Relaxed structures from a DFT study of the gas-phase ligand exchange In(CH3)3 + AlH(CH3)2 → InH(CH3)2 + Al(CH3)3

They can include metastable forms and fragments. Learned potentials proposed many of the starting structures.

An intermediate (1 Al, 5 C, 16 H and 1 In atoms, singlet), relaxed in ωB97X-D3(BJ):
23
pbc="F F F"
In -0.771 -1.273 -0.078
C -1.334 -1.98 1.854
H -1.137 -3.058 1.956
H -2.407 -1.811 2.033
H -0.761 -1.445 2.626
C -1.399 -1.679 -2.077
H -2.482 -1.521 -2.186
H -0.874 -1.01 -2.774
H -1.175 -2.72 -2.358
C -1.002 1.146 0.135
H -1.574 1.049 1.072
H -0.644 2.195 0.15
H -1.701 1.133 -0.716
Al 1.058 0.774 0.034
C 1.828 1.193 1.784
H 2.895 0.917 1.845
H 1.762 2.272 2.009
H 1.306 0.661 2.598
C 1.725 1.43 -1.685
H 2.78 1.155 -1.853
H 1.144 1.024 -2.531
H 1.665 2.531 -1.751
H 1.099 -0.983 -0.089

The reactants' complex (1 Al, 5 C, 16 H and 1 In atoms, singlet), relaxed in ωB97X-D3(BJ):
23
pbc="F F F"
In -0.022 -0.017 -1.269
C -1.888 0 -2.304
H -2.708 0.02 -1.571
H -1.974 0.886 -2.951
H -2 -0.895 -2.933
C -0.076 1.77 0.32
H 0.982 2.016 0.495
H -0.656 2.256 1.128
H -0.416 2.331 -0.568
C 2.038 -0.053 -1.817
H 2.281 -0.97 -2.375
H 2.297 0.81 -2.449
H 2.661 -0.022 -0.911
Al -0.65 0.027 1.372
C -0.127 -1.759 0.361
H -0.5 -2.335 -0.504
H -0.706 -2.203 1.194
H 0.925 -2.034 0.527
C 0.512 0.031 2.948
H 0.328 -0.842 3.598
H 1.58 0.005 2.665
H 0.363 0.931 3.569
H -2.243 0.048 1.475
